Relaxed structures: amorphous Si90Al10 oxynitride with 82% N

A learned potential made each cell by melting and quenching, and DFT then relaxed it at 0 K.

A cell of the glass, with its volume free (Al4N48O10Si38), relaxed in r2SCAN+rVV10:
100
Lattice="10.3378 0 0 0 10.3378 0 0 0 10.3378" pbc="T T T"
N 3.835 8.626 0.01
N 9.198 6.641 0.051
N 1.433 9.39 0.147
Si 7.951 5.291 0.195
Si 2.21 7.823 0.181
Si 0.199 0.162 0.619
N 0.637 4.51 0.595
O 3.982 5.909 0.747
Si 5.447 8.567 0.682
Si 5.219 1.28 0.839
N 3.57 0.806 0.853
N 9.018 9.622 0.858
N 6.157 10.146 1.112
Si 0.12 6.065 1.178
N 0.919 1.458 1.577
N 1.476 7.102 1.574
Si 1.087 3.301 1.681
N 7.333 5.798 1.692
N 2.776 3.183 1.902
Si 7.745 10.006 1.997
Si 2.585 1.464 2.077
N 5.159 7.727 2.228
N 5.181 2.123 2.333
Si 4.418 6.185 2.3
N 5.221 4.722 2.676
N 9.636 6.074 2.739
Si 4.158 3.449 2.813
Si 8.08 6.875 2.862
N 7.593 8.528 2.928
Si 6.854 4.848 3.012
N 7.642 1.026 3.067
O 0.43 3.61 3.13
Si 1.972 7.363 3.223
N 8.123 3.764 3.434
Si 5.919 1.187 3.528
Si 9.626 4.617 3.648
N 3.208 6.162 3.571
Si 5.939 8.506 3.567
N 2.725 8.809 3.626
N 2.762 1.235 3.811
Si 7.869 2.294 4.214
N 7.15 6.114 4.177
N 5.49 10.055 4.155
O 0.85 7.315 4.376
N 3.639 3.672 4.492
Si 2.134 10.123 4.472
O 0.497 0.088 4.589
N 6.187 2.332 4.807
Si 2.663 2.422 5.048
N 10.087 5.024 5.235
Si 3.493 5.376 5.18
N 5.529 7.917 5.205
Al 3.689 8.352 5.207
Si 10.269 6.696 5.519
Si 10.327 1.23 5.644
N 8.797 2.057 5.599
N 1.085 2.543 5.63
O 8.91 7.53 5.552
Si 6.286 6.4 5.659
N 5.138 5.085 5.83
Si 5.262 3.307 5.889
Al 6.133 9.747 5.914
N 3.018 9.919 5.957
O 3.14 6.878 6.055
Si 0.486 3.996 6.386
N 7.856 9.653 6.413
N 3.686 2.353 6.634
N 2.142 4.711 6.73
Si 8.25 8.082 6.94
O 0.474 6.958 6.999
N 0.051 0.57 7.201
Si 3.682 0.557 7.162
Si 8.299 2.704 7.197
N 7.049 6.874 7.199
N 5.345 0.258 7.419
N 6.367 3.085 7.394
Al 2.039 6.508 7.436
N 9.577 3.746 7.612
Si 8.832 10.292 7.686
Si 2.836 3.513 7.833
N 7.97 1.33 8.223
Si 6.278 1.425 8.245
Si 1.088 1.218 8.419
N 8.949 8.729 8.447
N 2.664 0.448 8.526
N 1.494 2.862 8.609
O 4.703 6.787 8.556
Si 6.3 6.742 8.75
N 4.038 4.266 8.815
Si 5.707 3.78 8.981
N 2.224 6.63 9.242
Al 10.203 3.698 9.405
N 6.584 5.181 9.443
Si 3.721 5.847 9.493
O 10.297 1.072 9.611
N 5.69 2.158 9.719
N 6.749 7.937 9.956
Si 8.544 8.247 10.042
Si 2.959 10.076 10.053
O 8.611 3.842 10.234

A cell of the glass, with its volume free (Al4N48O10Si38), relaxed in r2SCAN+rVV10:
100
Lattice="10.2482 0 0 0 10.2482 0 0 0 10.2482" pbc="T T T"
Si 4.745 0.178 0.028
N 8.83 2.563 0.003
Si 10.043 5.896 0.04
N 9.502 7.531 0.016
N 3.192 0.953 0.339
Si 2.879 2.684 0.439
Si 6.036 2.846 0.507
Si 8.006 8.257 0.489
N 2.834 7.805 0.649
O 4.71 5.758 0.676
Si 6.347 5.75 0.694
N 0.803 9.693 0.984
N 4.407 3.096 1.078
Si 1.896 0.658 1.412
N 1.389 2.315 1.374
Si 9.986 3.022 1.381
N 10.098 4.788 1.409
Si 3.503 6.426 1.471
N 5.14 9.619 1.517
Si 1.632 8.407 1.757
O 2.414 5.28 1.877
N 6.619 2.906 2.142
N 7.95 8.659 2.131
O 6.939 5.655 2.214
N 0.599 7.243 2.279
Si 0.94 5.619 2.541
Al 6.711 9.849 2.602
Si 4.998 3.037 2.672
Si 4.214 8.897 2.765
N 3.986 7.161 2.934
N 2.515 9.523 2.878
N 9.499 2.565 3.018
Al 9.326 8.007 3.121
Si 7.747 2.534 3.381
N 4.387 4.326 3.598
Si 7.35 5.588 3.817
N 7.121 0.974 3.857
N 4.479 1.815 3.861
Si 4.423 5.934 4.097
N 8.701 6.572 4.07
N 5.309 9.278 4.074
O 1.135 0.964 4.171
N 0.965 5.516 4.27
O 0.122 8.862 4.254
Si 0.411 2.364 4.425
N 7.537 3.917 4.472
Si 1.484 9.684 4.484
Si 5.611 0.736 4.626
N 6.007 6.426 4.593
Si 3.779 3.127 4.735
N 2.041 3.239 4.771
Si 9.913 6.153 5.145
Si 6.002 8.041 5.106
O 7.394 8.79 5.449
Si 1.961 4.818 5.495
N 3.412 5.87 5.524
N 9.484 2.249 5.781
Si 8.395 3.635 5.973
N 4.828 3.373 6.106
N 1.979 9.372 6.107
N 9.342 4.968 6.199
N 5.389 0.639 6.358
N 0.275 6.995 6.599
N 5.067 7.988 6.614
Si 4.153 6.552 6.89
Si 0.67 8.609 6.889
Si 8.076 8.741 6.934
N 9.507 9.63 6.919
Si 4.6 1.989 7.113
N 1.703 4.345 7.133
Si 9.594 1.124 7.167
N 3.016 1.679 7.218
Si 5.81 4.009 7.377
Si 5.266 9.541 7.423
N 7.479 3.711 7.464
Si 9.305 6.036 7.502
N 8.051 7.144 7.455
O 5.497 5.65 7.575
Al 2.344 0.107 7.828
Si 1.84 2.708 7.846
O 8.2 1.314 8.025
O 6.794 9.18 7.971
N 0.739 1.408 8.066
N 3.207 6.542 8.256
Al 6.504 7.15 8.329
O 5.182 2.86 8.416
Si 2.2 5.083 8.597
N 1.252 8.809 8.633
N 4.234 9.767 8.713
N 9.233 5.131 8.983
Si 8.135 3.866 9.154
N 2.426 3.535 9.3
Si 2.244 7.49 9.306
Si 7.985 1.076 9.646
N 1.296 6.102 9.573
Si 10.179 9.082 9.878
N 8.598 9.762 9.922
N 6.71 4.306 10.03
N 6.298 1.219 10.139
N 6.763 7.199 10.133

A cell of the glass, with its volume free (Al4N48O10Si38), relaxed in r2SCAN+rVV10:
100
Lattice="10.3111 0 0 0 10.3111 0 0 0 10.3111" pbc="T T T"
N 3.193 9.109 0.029
O 6.375 2.745 0.307
N 5.616 7.33 0.336
Si 3.238 0.509 0.359
Si 9.94 5.195 0.548
N 0.691 3.787 0.595
N 0.604 6.69 0.59
N 6.107 10.084 0.704
Si 4.037 7.913 1.032
Si 9.467 7.559 1.108
Si 9.215 1.676 1.3
Si 4.133 4.787 1.33
N 8.731 5.921 1.531
N 3.42 6.328 1.509
Si 6.773 3.397 1.735
N 8.479 3.213 1.831
N 3.169 3.497 1.854
N 8.31 0.503 2.021
N 3.496 0.796 1.985
Si 1.496 3.464 2.073
N 5.799 4.749 2.093
Si 6.646 0.543 2.16
N 0.28 1.9 2.55
N 9.104 8.153 2.653
N 3.855 8.426 2.713
N 6.127 2.148 2.881
Al 4.089 2.256 2.985
Si 8.611 6.585 3.088
Si 9.497 3.293 3.231
N 0.58 4.315 3.243
Si 3.271 6.832 3.183
Si 3.215 9.948 3.223
Al 8.393 9.594 3.448
N 1.515 9.663 3.529
O 6.536 9.895 3.538
Si 5.915 5.453 3.687
Si 0.537 0.71 3.937
N 7.155 6.514 3.999
N 1.739 6.755 4.019
N 4.333 5.909 4.094
N 3.413 3.162 4.445
N 3.917 0.617 4.544
Si 0.699 5.452 4.539
N 9.508 6.198 4.495
Si 6.786 2.779 4.573
N 8.509 3.297 4.6
N 9.403 0.198 4.675
Si 1.506 8.338 4.663
N 5.893 4.186 4.882
Al 5.638 0.066 5.058
O 1.353 1.548 5.053
Si 4.158 4.505 5.101
O 2.991 8.526 5.313
Si 2.92 1.883 5.397
Si 8.173 6.619 5.463
N 6.45 1.599 5.751
N 8.005 8.412 5.753
O 0.409 8.501 5.833
N 0.567 4.44 6.008
Si 9.39 9.461 6.014
Si 9.178 3.902 6.188
N 5.426 8.978 6.258
N 3.264 5 6.441
N 8.198 5.317 6.636
Si 3.774 8.961 6.65
N 2.864 2.483 7.031
Si 1.84 4.103 7.217
Si 6.817 8.533 7.189
Si 6.895 2.275 7.263
N 8.622 2.659 7.274
N 2.964 10.118 7.583
Si 3.441 6.09 7.683
O 3.191 7.734 7.655
N 9.259 10.047 7.682
O 5.775 3.306 7.91
N 8.004 7.495 8.039
O 5.025 6.277 8.1
Si 3.029 1.343 8.232
O 0.806 3.193 8.227
Si 8.239 5.823 8.282
Si 8.836 1.3 8.396
N 2.047 5.519 8.479
N 7.139 1.254 8.599
N 0.568 8.064 8.632
Si 9.249 8.569 8.685
N 6.254 9.15 8.709
Al 2.216 8.872 8.751
N 9.647 5.442 9.132
Si 0.779 6.444 9.17
O 7.082 5.313 9.325
Si 5.958 0.371 9.381
N 4.5 1.408 9.392
Si 5.275 3.09 9.451
Si 5.611 5.926 9.577
N 2.065 1.395 9.71
Si 0.776 2.558 9.686
N 9.62 1.644 9.92
N 4.598 4.563 9.996
N 8.561 8.524 10.299
Si 6.78 8.582 10.273
